Relaxed point defects in AgGaO2 (R-3m)

Each is one defect in a periodic cell, named by the atoms that it adds and removes. Nearby atoms may have rearranged, and its site needn't be the most stable one. Unless it was free, the lattice is the bulk crystal's, which may come from another functional.

Ag in place of one O atom (Ag19Ga18O35, charge +2, atomic moments summing to 0.8 μB), loosely relaxed in r2SCAN:
72
Lattice="-2.9838 -6.8909 6.2087 -7.4596 -0.8614 -6.2087 0 -8.6136 -6.2087" pbc="T T T"
Ag -6.657 -9.248 -11.184
Ga -7.46 -7.609 -9.175
Ga -5.832 -10.448 -9.048
O -7.469 -11.145 -8.324
O -6.01 -8.647 -8.323
O -2.979 -8.625 -8.296
O -7.442 -5.961 -8.253
Ag -0.969 -8.805 -6.628
Ag -8.93 -13.74 -6.221
Ag -7.481 -11.205 -6.183
Ag -6.164 -8.614 -6.184
Ag -3.464 -8.58 -6.156
Ag -7.444 -6.005 -6.175
Ag -4.513 -5.949 -6.202
Ag -6.008 -3.326 -6.18
Ag -4.477 -11.262 -6.121
O -8.91 -8.616 -4.157
O -8.945 -13.792 -4.08
O -5.97 -13.773 -4.115
O -7.445 -11.199 -4.084
O -4.475 -11.197 -4.055
O -1.482 -11.177 -4.082
O -5.952 -8.615 -4.097
O -2.984 -8.637 -4.077
O -7.432 -6.011 -4.109
O -4.462 -6.031 -4.118
O -1.452 -6.03 -4.096
O -5.942 -3.404 -4.055
O -2.98 -3.441 -4.088
Ga -7.424 -14.625 -3.084
Ga -5.964 -12.056 -3.068
Ga -2.993 -12.084 -3.077
Ga -8.923 -12.011 -3.07
Ga -7.45 -9.463 -3.092
Ga -4.5 -9.481 -3.059
Ga -8.924 -6.882 -3.14
Ga -5.951 -6.889 -3.099
Ga -2.971 -6.902 -3.137
Ga -7.447 -4.312 -3.107
Ga -4.438 -4.345 -3.093
Ga -1.484 -4.276 -3.095
Ga -2.932 -1.73 -3.078
Ga -1.599 -9.548 -3.021
O -1.417 -7.802 -2.177
O -4.475 -12.957 -2.091
O -7.465 -12.926 -2.077
O -8.943 -10.3 -2.08
O -5.974 -10.337 -2.06
O -7.439 -7.737 -2.116
O -4.448 -7.744 -2.096
O -8.935 -5.16 -2.107
O -5.95 -5.154 -2.095
O -2.941 -5.204 -2.109
O -1.458 -2.569 -2.079
O -3.017 -10.369 -2.036
O -4.374 -2.642 -1.999
Ag -4.46 -12.946 0.01
Ag -5.957 -10.356 0.027
Ag -2.995 -10.358 0.043
Ag -7.267 -7.769 -0.031
Ag -4.43 -7.768 -0.015
Ag -1.519 -7.778 -0.04
Ag -5.963 -5.161 -0.003
Ag -2.981 -5.215 -0.027
Ag -1.544 -2.748 0.032
O -2.961 -5.127 2.049
O -2.966 -10.34 2.118
O -7.463 -7.758 2.141
O -4.492 -7.765 2.065
Ga -4.454 -6.014 3.004
Ga -2.949 -8.601 3.06
O -2.95 -6.874 3.963

Ag in place of one Ga atom (Ag19Ga17O36, charge -2), relaxed in r2SCAN:
72
Lattice="-2.9838 -6.8909 6.2087 -7.4596 -0.8614 -6.2087 0 -8.6136 -6.2087" pbc="T T T"
O -7.448 -9.485 -10.332
Ga -5.964 -10.34 -9.315
Ga -7.466 -7.771 -9.324
O -7.447 -11.189 -8.324
O -5.976 -8.639 -8.309
O -2.998 -8.629 -8.286
O -7.488 -6.085 -8.327
Ag -8.95 -13.788 -6.216
Ag -7.457 -11.238 -6.235
Ag -4.476 -11.2 -6.205
Ag -5.935 -8.6 -6.223
Ag -2.978 -8.613 -6.195
Ag -7.458 -6.042 -6.229
Ag -4.471 -6.027 -6.19
Ag -5.995 -3.47 -6.196
O -7.459 -11.537 -4.212
O -9.238 -8.451 -4.213
O -5.687 -8.447 -4.2
O -8.977 -13.847 -4.109
O -5.951 -13.843 -4.097
O -4.46 -11.202 -4.127
O -1.476 -11.19 -4.132
O -2.926 -8.605 -4.105
O -7.449 -5.999 -4.135
O -4.44 -5.981 -4.091
O -1.5 -6.035 -4.122
O -5.955 -3.43 -4.112
O -2.997 -3.442 -4.101
Ga -7.463 -14.652 -3.1
Ga -8.955 -12.08 -3.113
Ga -5.966 -12.075 -3.099
Ga -2.988 -12.048 -3.107
Ag -7.457 -9.478 -3.127
Ga -4.464 -9.47 -3.101
Ga -1.474 -9.477 -3.121
Ga -8.95 -6.879 -3.109
Ga -5.958 -6.878 -3.096
Ga -2.979 -6.893 -3.104
Ga -7.454 -4.307 -3.112
Ga -4.466 -4.296 -3.095
Ga -1.491 -4.313 -3.107
Ga -2.997 -1.727 -3.089
O -7.465 -12.961 -2.074
O -4.453 -12.969 -2.104
O -2.923 -10.329 -2.12
O -1.473 -7.764 -2.108
O -4.443 -7.736 -2.071
O -2.97 -5.17 -2.089
O -8.965 -5.113 -2.112
O -5.94 -5.111 -2.101
O -4.482 -2.582 -2.087
O -1.545 -2.601 -2.105
O -9.216 -10.506 -2.014
O -5.687 -10.499 -2
O -7.455 -7.43 -2.003
Ag -4.474 -12.926 -0.013
Ag -5.937 -10.358 0.022
Ag -2.975 -10.343 -0.023
Ag -10.437 -7.759 -0.006
Ag -4.479 -7.754 0.021
Ag -7.456 -7.722 0.022
Ag -1.518 -7.74 -0.027
Ag -5.963 -5.172 0.007
Ag -2.981 -5.169 0.011
Ag -1.492 -2.592 -0.015
O -3.01 -10.361 2.069
O -7.467 -7.769 2.112
O -4.533 -7.768 2.119
O -3.005 -5.128 2.103
Ga -2.992 -8.628 3.1
Ga -4.47 -6.049 3.105
O -2.995 -6.895 4.123

Ag in place of one Ga atom (Ag19Ga17O36, charge -1, atomic moments summing to 0.9 μB), loosely relaxed in r2SCAN:
72
Lattice="-2.9838 -6.8909 6.2087 -7.4596 -0.8614 -6.2087 0 -8.6136 -6.2087" pbc="T T T"
O -7.458 -9.482 -10.327
Ga -5.964 -10.34 -9.314
Ga -7.466 -7.772 -9.313
O -7.455 -11.184 -8.33
O -5.975 -8.638 -8.294
O -2.984 -8.635 -8.287
O -7.47 -6.061 -8.321
Ag -7.457 -11.25 -6.252
Ag -8.956 -13.787 -6.216
Ag -4.475 -11.201 -6.209
Ag -5.961 -8.614 -6.201
Ag -2.981 -8.618 -6.198
Ag -7.455 -6.032 -6.222
Ag -4.474 -6.037 -6.199
Ag -5.969 -3.455 -6.22
O -7.455 -11.535 -4.23
O -9.112 -8.499 -4.158
O -8.975 -13.861 -4.113
O -5.948 -13.859 -4.102
O -4.469 -11.2 -4.124
O -1.488 -11.184 -4.133
O -2.966 -8.603 -4.108
O -5.833 -8.51 -4.129
O -7.451 -5.995 -4.129
O -4.461 -6.006 -4.099
O -1.499 -6.038 -4.118
O -5.956 -3.429 -4.127
O -2.985 -3.446 -4.109
Ga -7.461 -14.665 -3.093
Ga -8.95 -12.11 -3.147
Ga -5.967 -12.105 -3.129
Ga -2.988 -12.048 -3.113
Ag -7.457 -9.48 -3.106
Ga -4.459 -9.474 -3.094
Ga -1.485 -9.473 -3.121
Ga -8.947 -6.852 -3.083
Ga -2.985 -6.889 -3.101
Ga -5.966 -6.847 -3.065
Ga -7.455 -4.293 -3.119
Ga -4.466 -4.295 -3.107
Ga -1.488 -4.317 -3.11
Ga -2.985 -1.733 -3.089
O -7.464 -12.962 -2.084
O -4.462 -12.95 -2.104
O -5.802 -10.459 -2.053
O -9.082 -10.447 -2.083
O -2.953 -10.327 -2.113
O -1.488 -7.76 -2.103
O -4.46 -7.742 -2.079
O -2.973 -5.168 -2.093
O -8.967 -5.1 -2.109
O -5.941 -5.097 -2.098
O -4.473 -2.586 -2.092
O -1.505 -2.602 -2.103
O -7.46 -7.424 -1.982
Ag -4.473 -12.928 -0.01
Ag -5.947 -10.354 0.009
Ag -2.975 -10.342 -0.017
Ag -10.438 -7.756 -0.002
Ag -4.479 -7.754 0.014
Ag -7.457 -7.708 0.041
Ag -1.507 -7.744 -0.011
Ag -5.957 -5.171 0.005
Ag -2.981 -5.166 0.008
Ag -1.487 -2.588 -0.013
O -2.997 -10.355 2.075
O -7.459 -7.774 2.119
O -4.503 -7.768 2.111
O -2.993 -5.146 2.103
Ga -2.996 -8.623 3.09
Ga -4.467 -6.048 3.111
O -2.985 -6.898 4.121

Ga in place of one O atom (Ag18Ga19O35, charge +1), loosely relaxed in r2SCAN:
72
Lattice="-2.9838 -6.8909 6.2087 -7.4596 -0.8614 -6.2087 0 -8.6136 -6.2087" pbc="T T T"
Ga -7.451 -7.639 -9.216
Ga -6.091 -10.28 -8.434
O -3 -8.61 -8.351
O -7.489 -5.961 -8.293
O -7.613 -11.329 -8.117
O -5.947 -8.427 -8.123
Ag -8.932 -8.629 -6.262
Ag -5.979 -3.504 -6.283
Ag -8.998 -13.851 -6.219
Ag -2.954 -8.61 -6.229
Ag -7.484 -5.991 -6.212
Ag -4.461 -6.005 -6.217
Ag -7.567 -11.3 -6.057
Ag -4.417 -11.215 -6.12
Ag -5.932 -8.501 -6.065
Ga -6.376 -1.482 -4.505
O -8.934 -8.63 -4.183
O -8.977 -13.809 -4.076
O -5.991 -13.738 -4.134
O -4.484 -11.18 -4.058
O -1.465 -11.155 -4.09
O -2.947 -8.629 -4.105
O -7.457 -6.03 -4.141
O -4.478 -6.029 -4.132
O -1.463 -6.038 -4.11
O -6.011 -3.477 -4.137
O -3.046 -3.424 -4.106
O -7.456 -11.191 -4.039
O -5.956 -8.623 -4.045
Ga -8.971 -6.891 -3.21
Ga -2.975 -6.886 -3.159
Ga -7.443 -14.602 -3.106
Ga -3 -12.077 -3.099
Ga -8.961 -12.028 -3.086
Ga -5.969 -12.042 -3.053
Ga -7.478 -9.459 -3.086
Ga -4.489 -9.472 -3.069
Ga -5.966 -6.883 -3.11
Ga -7.483 -4.35 -3.114
Ga -4.502 -4.305 -3.135
Ga -1.524 -4.268 -3.118
Ga -3.016 -1.698 -3.143
Ga -1.569 -9.539 -3.016
O -8.994 -10.305 -2.151
O -1.402 -7.8 -2.175
O -7.475 -7.725 -2.162
O -7.47 -12.903 -2.092
O -4.484 -12.947 -2.112
O -3.026 -10.353 -2.069
O -5.981 -10.32 -2.06
O -4.436 -7.731 -2.125
O -8.979 -5.201 -2.139
O -5.969 -5.155 -2.125
O -2.988 -5.172 -2.147
O -1.526 -2.548 -2.142
O -4.48 -2.588 -2.022
Ag -7.39 -7.701 -0.085
Ag -4.466 -7.74 -0.057
Ag -2.974 -5.149 -0.069
Ag -4.467 -12.953 -0.01
Ag -3.033 -10.361 0.01
Ag -5.992 -10.323 0.015
Ag -5.972 -5.147 -0.023
Ag -1.473 -2.532 -0.02
O -4.545 -7.764 2.004
O -2.997 -5.101 2.001
O -3.006 -10.35 2.082
O -7.471 -7.69 2.061
Ga -3.016 -8.603 3.006
Ga -4.5 -6.013 2.983
O -3.032 -6.868 3.862
Ag -3.004 -6.887 5.935

Ga in place of one O atom (Ag18Ga19O35, charge +3), loosely relaxed in r2SCAN:
72
Lattice="-2.9838 -6.8909 6.2087 -7.4596 -0.8614 -6.2087 0 -8.6136 -6.2087" pbc="T T T"
Ga -7.451 -7.596 -9.203
Ga -5.807 -10.362 -9.053
O -7.454 -11.135 -8.337
O -6.04 -8.623 -8.338
O -3.009 -8.642 -8.315
O -7.456 -5.959 -8.256
Ag -5.745 -3.642 -6.302
Ag -8.913 -13.681 -6.177
Ag -7.445 -11.163 -6.192
Ag -2.947 -8.667 -6.209
Ag -8.924 -8.614 -6.234
Ag -5.974 -8.612 -6.206
Ag -4.445 -6.12 -6.209
Ag -7.458 -6.023 -6.165
Ag -4.51 -11.242 -6.139
Ga -7.442 -2.313 -4.96
O -8.933 -8.616 -4.153
O -8.976 -13.796 -4.086
O -5.981 -13.785 -4.111
O -7.44 -11.207 -4.108
O -4.461 -11.207 -4.066
O -1.391 -11.125 -4.123
O -2.936 -8.663 -4.085
O -5.959 -8.613 -4.117
O -7.453 -6.009 -4.084
O -4.476 -6.032 -4.117
O -1.459 -6.044 -4.101
O -3.023 -3.461 -4.114
O -6.054 -3.384 -4.12
Ga -8.952 -6.908 -3.15
Ga -7.452 -14.642 -3.12
Ga -5.988 -12.07 -3.077
Ga -8.933 -12.024 -3.107
Ga -7.456 -9.462 -3.119
Ga -4.517 -9.485 -3.108
Ga -5.963 -6.914 -3.097
Ga -2.978 -6.908 -3.148
Ga -4.413 -4.369 -3.066
Ga -1.494 -4.281 -3.114
Ga -2.958 -1.717 -3.145
Ga -3.051 -12.117 -3.043
Ga -7.456 -4.39 -2.981
Ga -1.645 -9.507 -2.869
O -1.406 -7.769 -2.158
O -4.512 -12.957 -2.068
O -7.482 -12.943 -2.087
O -8.945 -10.315 -2.141
O -5.98 -10.339 -2.087
O -4.444 -7.765 -2.116
O -7.462 -7.739 -2.1
O -5.932 -5.157 -2.091
O -2.94 -5.216 -2.098
O -8.975 -5.141 -2.078
O -1.497 -2.573 -2.15
O -3.038 -10.402 -2.035
O -4.414 -2.666 -2.03
Ag -2.988 -15.056 -0.123
Ag -1.696 -2.777 -0.093
Ag -4.526 -12.839 0.02
Ag -5.937 -10.31 0.001
Ag -2.994 -10.326 0.048
Ag -7.508 -7.764 0.008
Ag -4.488 -7.764 -0.033
Ag -5.964 -5.192 0.013
Ag -3.012 -5.249 -0.004
O -4.498 -7.755 2.046
O -2.983 -10.343 2.107
O -7.523 -7.795 2.135
O -2.978 -5.119 2.078
Ga -2.978 -8.595 3.069
Ga -4.495 -6.045 3.067
O -2.992 -6.871 3.999

Ga in place of one O atom (Ag18Ga19O35, charge -1), loosely relaxed in r2SCAN:
72
Lattice="-2.9838 -6.8909 6.2087 -7.4596 -0.8614 -6.2087 0 -8.6136 -6.2087" pbc="T T T"
Ga -7.283 -9.285 -10.832
Ga -7.435 -7.586 -9.196
Ga -5.947 -10.4 -9.034
O -2.957 -8.603 -8.349
O -7.475 -5.926 -8.256
O -5.956 -8.595 -8.184
O -7.477 -11.253 -8.147
Ag -8.926 -8.635 -6.256
Ag -9.092 -14.028 -6.162
Ag -2.954 -8.639 -6.218
Ag -7.438 -5.985 -6.186
Ag -4.441 -6.01 -6.153
Ag -6.035 -3.386 -6.151
Ag -7.487 -11.293 -6.086
Ag -4.459 -11.203 -6.137
Ag -5.934 -8.602 -6.126
O -8.856 -8.649 -4.213
O -6.008 -13.744 -4.121
O -4.462 -11.174 -4.068
O -5.926 -8.616 -4.065
O -2.924 -8.614 -4.092
O -7.408 -6.03 -4.12
O -4.482 -6.04 -4.084
O -1.542 -5.924 -4.073
O -3.055 -3.419 -4.105
O -8.853 -13.645 -3.987
O -7.394 -11.175 -4.031
O -1.481 -11.219 -4.043
O -5.97 -3.465 -3.975
O -4.589 -0.846 -4.038
Ga -8.914 -6.88 -3.247
Ga -2.966 -12.083 -3.102
Ga -7.436 -9.46 -3.075
Ga -4.444 -9.472 -3.087
Ga -5.958 -6.905 -3.072
Ga -2.961 -6.878 -3.128
Ga -4.489 -4.327 -3.075
Ga -1.526 -4.246 -3.116
Ga -3.008 -1.703 -3.123
Ga -7.464 -14.612 -3.042
Ga -8.903 -11.993 -3.035
Ga -5.936 -12.046 -3.042
Ga -1.486 -9.535 -2.988
Ga -7.467 -4.337 -3.049
O -1.491 -2.535 -2.177
O -4.448 -12.962 -2.149
O -2.985 -10.35 -2.066
O -8.968 -10.282 -2.13
O -5.93 -10.316 -2.052
O -7.472 -7.754 -2.112
O -4.435 -7.751 -2.117
O -1.471 -7.74 -2.102
O -8.956 -5.234 -2.128
O -5.968 -5.217 -2.055
O -2.996 -5.154 -2.101
O -7.404 -12.891 -2.006
O -4.426 -2.598 -2.004
Ag -4.511 -7.773 -0.072
Ag -2.989 -5.14 -0.06
Ag -4.438 -13.039 -0.006
Ag -2.985 -10.422 -0.001
Ag -5.989 -10.345 0.024
Ag -7.545 -7.794 0.023
Ag -6.047 -5.206 0.014
Ag -1.482 -2.581 0.003
O -4.586 -7.778 1.964
O -2.979 -5.094 1.975
O -2.974 -10.361 2.064
Ga -2.983 -8.641 2.914
Ga -4.51 -6.004 2.918
O -2.999 -6.894 3.655
Ag -3.102 -7.114 5.644

Ga in place of one O atom (Ag18Ga19O35, charge -3), loosely relaxed in r2SCAN:
72
Lattice="-2.9838 -6.8909 6.2087 -7.4596 -0.8614 -6.2087 0 -8.6136 -6.2087" pbc="T T T"
Ga -7.426 -9.85 -11.26
Ga -5.898 -10.412 -9.298
Ga -7.423 -7.78 -9.279
O -7.435 -11.256 -8.279
O -5.96 -8.683 -8.274
O -2.92 -8.656 -8.323
O -7.425 -6.064 -8.255
Ag -8.821 -13.611 -6.162
Ag -7.372 -11.212 -6.194
Ag -4.416 -11.209 -6.169
Ag -8.899 -8.656 -6.233
Ag -5.894 -8.636 -6.186
Ag -2.927 -8.537 -6.174
Ag -7.477 -6.028 -6.181
Ag -4.576 -6.019 -6.168
Ag -6.117 -3.423 -6.186
O -8.88 -8.713 -4.168
O -5.945 -13.831 -4.125
O -7.401 -11.261 -4.101
O -4.455 -11.245 -4.09
O -5.929 -8.672 -4.099
O -7.417 -6.103 -4.109
O -2.988 -3.512 -4.062
O -8.889 -13.806 -4.018
O -3.052 -8.66 -4.032
O -4.458 -6.104 -4.049
O -1.477 -6.074 -3.98
O -5.925 -3.612 -4.013
Ga -8.909 -6.98 -3.151
Ga -7.411 -14.723 -3.085
Ga -8.903 -12.11 -3.07
Ga -5.93 -12.122 -3.079
Ga -2.963 -12.144 -3.096
Ga -1.491 -9.568 -3.132
Ga -7.422 -9.534 -3.11
Ga -4.465 -9.54 -3.063
Ga -5.946 -6.964 -3.077
Ga -2.953 -6.962 -3.074
Ga -7.446 -4.389 -3.072
Ga -1.471 -4.36 -3.071
Ga -2.95 -1.783 -3.077
Ga -4.453 -4.39 -3.048
O -4.43 -13.004 -2.176
O -7.407 -12.975 -2.073
O -8.915 -10.403 -2.133
O -5.948 -10.384 -2.087
O -2.961 -10.405 -2.087
O -1.436 -7.856 -2.094
O -7.42 -7.824 -2.141
O -4.459 -7.806 -2.056
O -8.923 -5.265 -2.115
O -5.96 -5.263 -2.05
O -1.464 -2.648 -2.122
O -2.979 -5.229 -2.049
O -4.453 -2.659 -2.039
Ag -3.468 -14.305 -0.501
Ag -2.931 -10.319 0.008
Ag -6.296 -9.973 0.03
Ag -4.475 -7.786 -0.003
Ag -8.159 -7.705 -0.042
Ag -5.97 -5.271 0.015
Ag -2.95 -5.164 -0.004
Ag -1.437 -2.385 0.005
Ag -4.903 -12.254 0.144
O -4.458 -7.855 2.046
O -2.944 -5.226 2.036
O -2.947 -10.408 2.111
O -7.355 -7.814 2.18
O -1.506 -2.751 2.154
Ga -4.447 -6.119 2.997
Ga -2.944 -8.684 3.075
O -2.942 -6.975 3.92

Ga in place of one O atom (Ag18Ga19O35, charge +2, atomic moments summing to 0.9 μB), loosely relaxed in r2SCAN:
72
Lattice="-2.9838 -6.8909 6.2087 -7.4596 -0.8614 -6.2087 0 -8.6136 -6.2087" pbc="T T T"
Ga -7.482 -7.607 -9.285
O -7.486 -11.144 -8.453
O -6.034 -8.621 -8.455
O -3.045 -8.625 -8.353
O -7.477 -5.971 -8.301
Ga -5.953 -10.35 -7.671
Ag -8.931 -8.638 -6.282
Ag -5.939 -3.513 -6.32
Ag -9.006 -13.839 -6.246
Ag -7.714 -11.329 -6.151
Ag -3.01 -8.618 -6.247
Ag -0.052 -8.595 -6.221
Ag -7.505 -5.967 -6.219
Ag -4.448 -5.99 -6.231
Ag -4.242 -11.332 -6.076
Ag -5.985 -8.346 -6.149
Ga -6.227 -1.576 -4.297
O -8.967 -8.6 -4.175
O -5.962 -3.465 -4.21
O -8.987 -13.775 -4.137
O -5.989 -13.759 -4.142
O -7.466 -11.198 -4.072
O -1.517 -11.168 -4.131
O -5.966 -8.594 -4.069
O -2.989 -8.619 -4.134
O -7.473 -6.012 -4.148
O -4.484 -6.017 -4.141
O -1.487 -6.025 -4.137
O -3.011 -3.434 -4.124
O -4.486 -11.188 -4.025
Ga -7.463 -14.628 -3.172
Ga -8.985 -6.881 -3.161
Ga -2.997 -6.879 -3.156
Ga -7.474 -4.312 -3.17
Ga -5.991 -12.056 -3.077
Ga -3.019 -12.079 -3.077
Ga -8.958 -12.02 -3.112
Ga -7.479 -9.454 -3.136
Ga -4.522 -9.465 -3.072
Ga -1.629 -9.528 -3.075
Ga -5.975 -6.869 -3.115
Ga -4.478 -4.303 -3.137
Ga -1.518 -4.262 -3.117
Ga -3 -1.713 -3.144
O -8.98 -10.299 -2.156
O -1.412 -7.796 -2.229
O -7.486 -7.718 -2.165
O -4.506 -12.95 -2.092
O -7.498 -12.946 -2.108
O -6.006 -10.325 -2.075
O -3.024 -10.339 -2.057
O -4.453 -7.726 -2.111
O -2.974 -5.182 -2.129
O -8.959 -5.147 -2.133
O -5.982 -5.118 -2.141
O -4.413 -2.625 -2.071
O -1.507 -2.553 -2.125
Ag -7.367 -7.702 -0.116
Ag -4.492 -12.937 -0.016
Ag -5.987 -10.317 0
Ag -3.075 -10.338 0.017
Ag -4.461 -7.731 -0.026
Ag -2.961 -5.225 -0.035
Ag -5.976 -5.124 -0.033
Ag -1.439 -2.546 -0.033
O -7.45 -7.742 1.992
O -3.007 -10.331 2.083
O -4.513 -7.741 2.055
O -3.01 -5.138 2.056
Ga -3.006 -8.583 3.055
Ga -4.503 -6.024 3.062
O -3.018 -6.868 4.046

Ga in place of one O atom (Ag18Ga19O35, charge -2, atomic moments summing to 0.7 μB), loosely relaxed in r2SCAN:
72
Lattice="-2.9838 -6.8909 6.2087 -7.4596 -0.8614 -6.2087 0 -8.6136 -6.2087" pbc="T T T"
Ga -7.368 -9.883 -11.296
Ga -7.437 -7.763 -9.279
Ga -5.922 -10.425 -9.241
O -7.444 -11.262 -8.254
O -5.98 -8.685 -8.28
O -2.943 -8.663 -8.326
O -7.428 -6.058 -8.256
Ag -8.812 -13.616 -6.168
Ag -7.377 -11.21 -6.17
Ag -4.42 -11.21 -6.167
Ag -8.911 -8.654 -6.23
Ag -5.914 -8.639 -6.187
Ag -2.919 -8.57 -6.185
Ag -7.47 -6.032 -6.182
Ag -4.576 -6.029 -6.171
Ag -6.093 -3.403 -6.189
O -8.886 -8.71 -4.168
O -5.961 -13.835 -4.124
O -7.405 -11.262 -4.086
O -1.493 -11.311 -4.057
O -4.459 -11.236 -4.089
O -5.929 -8.67 -4.098
O -7.422 -6.098 -4.109
O -4.462 -6.102 -4.064
O -2.998 -3.494 -4.074
O -8.901 -13.812 -4.024
O -3 -8.668 -4.05
O -1.483 -6.063 -3.984
O -5.927 -3.592 -4.002
Ga -8.923 -6.976 -3.166
Ga -7.428 -14.712 -3.077
Ga -8.911 -12.105 -3.067
Ga -5.934 -12.121 -3.074
Ga -2.971 -12.135 -3.103
Ga -1.487 -9.563 -3.067
Ga -7.43 -9.532 -3.105
Ga -4.46 -9.533 -3.074
Ga -5.95 -6.962 -3.081
Ga -2.956 -6.955 -3.087
Ga -7.445 -4.394 -3.071
Ga -4.456 -4.387 -3.054
Ga -1.476 -4.349 -3.07
Ga -2.966 -1.778 -3.083
O -4.438 -13.008 -2.173
O -7.416 -12.978 -2.065
O -8.921 -10.397 -2.128
O -5.95 -10.376 -2.08
O -2.969 -10.402 -2.081
O -7.438 -7.816 -2.133
O -4.453 -7.806 -2.073
O -1.438 -7.848 -2.095
O -8.933 -5.255 -2.124
O -5.96 -5.263 -2.053
O -2.984 -5.221 -2.063
O -1.476 -2.636 -2.114
O -4.451 -2.651 -2.036
Ag -3.425 -14.329 -0.511
Ag -2.944 -10.327 0.016
Ag -6.233 -10.033 0.025
Ag -4.479 -7.783 -0.014
Ag -7.93 -7.695 -0.004
Ag -5.958 -5.258 0.014
Ag -2.954 -5.169 -0.015
Ag -1.444 -2.473 0.011
Ag -4.895 -12.306 0.131
O -4.488 -7.85 2.04
O -2.95 -5.207 2.027
O -2.956 -10.402 2.115
O -7.419 -7.812 2.17
Ga -4.457 -6.114 2.99
Ga -2.953 -8.681 3.073
O -2.955 -6.972 3.908

Ga in place of one Ag atom (Ag17Ga19O36, charge +2), loosely relaxed in r2SCAN:
72
Lattice="-2.9838 -6.8909 6.2087 -7.4596 -0.8614 -6.2087 0 -8.6136 -6.2087" pbc="T T T"
O -7.458 -9.48 -10.605
Ga -5.922 -10.358 -9.324
Ga -7.464 -7.72 -9.326
O -7.455 -11.152 -8.384
O -6.009 -8.644 -8.381
O -3.004 -8.609 -8.292
O -7.454 -6.028 -8.312
Ag -8.958 -13.792 -6.219
Ag -7.465 -11.173 -6.247
Ag -4.484 -11.207 -6.202
Ag -5.991 -8.623 -6.242
Ag -2.983 -8.617 -6.208
Ag -7.459 -6.042 -6.216
Ag -4.489 -6.031 -6.217
Ag -5.98 -3.419 -6.215
O -8.969 -13.786 -4.144
O -5.989 -13.772 -4.121
O -7.486 -11.178 -4.128
O -4.486 -11.213 -4.102
O -1.506 -11.207 -4.121
O -9.002 -8.579 -4.055
O -5.983 -8.604 -4.12
O -2.987 -8.629 -4.128
O -7.45 -6.017 -4.12
O -4.461 -6.025 -4.12
O -1.487 -6.038 -4.131
O -5.951 -3.431 -4.142
O -2.964 -3.433 -4.107
Ga -7.475 -14.64 -3.127
Ga -8.953 -12.054 -3.116
Ga -3.004 -12.066 -3.085
Ga -5.995 -12.048 -3.111
Ga -7.463 -9.464 -3.107
Ga -4.497 -9.48 -3.101
Ga -1.534 -9.502 -3.11
Ga -8.915 -6.864 -3.105
Ga -5.95 -6.883 -3.113
Ga -2.983 -6.902 -3.106
Ga -7.445 -4.299 -3.127
Ga -4.45 -4.316 -3.103
Ga -1.493 -4.311 -3.096
Ga -2.971 -1.725 -3.086
O -1.443 -7.788 -2.159
O -7.482 -12.931 -2.108
O -4.498 -12.933 -2.072
O -8.957 -10.327 -2.079
O -5.986 -10.338 -2.093
O -2.998 -10.348 -2.091
O -4.467 -7.758 -2.09
O -7.461 -7.735 -2.081
O -8.942 -5.16 -2.089
O -2.961 -5.186 -2.085
O -5.961 -5.149 -2.111
O -4.46 -2.591 -2.094
O -1.477 -2.579 -2.071
Ag -4.468 -12.947 0.004
Ag -5.956 -10.335 0.004
Ag -2.986 -10.322 0.004
Ag -1.493 -7.751 -0.002
Ga -10.378 -7.749 -0.002
Ag -7.466 -7.748 -0.005
Ag -4.455 -7.74 0.031
Ag -5.959 -5.154 -0.012
Ag -2.979 -5.19 0.035
Ag -1.491 -2.574 0.007
O -2.991 -10.339 2.099
O -7.445 -7.756 2.074
O -4.435 -7.72 2.169
O -2.993 -5.214 2.173
Ga -2.981 -8.648 3.113
Ga -4.528 -6.005 3.113
O -2.984 -6.886 4.391

Ga in place of one Ag atom (Ag17Ga19O36, charge +1, atomic moments summing to 0.9 μB), loosely relaxed in r2SCAN:
72
Lattice="-2.9838 -6.8909 6.2087 -7.4596 -0.8614 -6.2087 0 -8.6136 -6.2087" pbc="T T T"
O -7.461 -9.476 -10.413
Ga -5.956 -10.343 -9.314
Ga -7.463 -7.743 -9.316
O -7.46 -11.185 -8.332
O -5.982 -8.625 -8.329
O -2.988 -8.615 -8.302
O -7.459 -6.028 -8.309
Ag -8.969 -13.81 -6.212
Ag -7.466 -11.199 -6.221
Ag -4.477 -11.198 -6.208
Ag -5.97 -8.618 -6.219
Ag -2.951 -8.615 -6.209
Ag -7.46 -6.03 -6.213
Ag -4.48 -6.026 -6.212
Ag -5.993 -3.411 -6.212
O -8.959 -13.785 -4.121
O -5.976 -13.779 -4.112
O -7.469 -11.194 -4.117
O -4.479 -11.201 -4.11
O -1.493 -11.198 -4.119
O -8.97 -8.601 -4.095
O -5.971 -8.61 -4.115
O -2.982 -8.614 -4.118
O -7.46 -6.025 -4.117
O -4.474 -6.026 -4.117
O -1.492 -6.034 -4.119
O -5.967 -3.439 -4.121
O -2.98 -3.442 -4.113
Ga -7.465 -14.64 -3.108
Ga -8.954 -12.057 -3.108
Ga -5.975 -12.055 -3.107
Ga -2.989 -12.057 -3.102
Ga -7.459 -9.473 -3.109
Ga -4.481 -9.476 -3.105
Ga -1.503 -9.483 -3.109
Ga -8.945 -6.881 -3.11
Ga -5.966 -6.888 -3.109
Ga -2.988 -6.892 -3.106
Ga -7.457 -4.308 -3.111
Ga -4.47 -4.31 -3.105
Ga -1.492 -4.307 -3.105
Ga -2.982 -1.725 -3.102
O -7.467 -12.921 -2.1
O -4.479 -12.925 -2.089
O -8.955 -10.33 -2.094
O -5.973 -10.337 -2.095
O -2.987 -10.338 -2.097
O -4.477 -7.754 -2.097
O -1.478 -7.764 -2.12
O -7.465 -7.749 -2.096
O -8.953 -5.167 -2.095
O -5.968 -5.164 -2.101
O -2.976 -5.171 -2.096
O -4.472 -2.586 -2.099
O -1.487 -2.578 -2.092
Ag -4.454 -12.957 0
Ag -5.967 -10.341 -0.001
Ag -2.986 -10.336 -0.001
Ga -10.365 -7.757 -0.001
Ag -7.491 -7.75 -0.003
Ag -1.494 -7.751 -0.003
Ag -4.478 -7.747 0.007
Ag -5.967 -5.164 -0.003
Ag -2.981 -5.165 0.008
Ag -1.478 -2.553 -0.001
O -2.988 -10.336 2.095
O -7.459 -7.75 2.091
O -4.466 -7.739 2.118
O -2.989 -5.18 2.119
Ga -2.985 -8.622 3.102
Ga -4.491 -6.021 3.107
O -2.988 -6.889 4.2
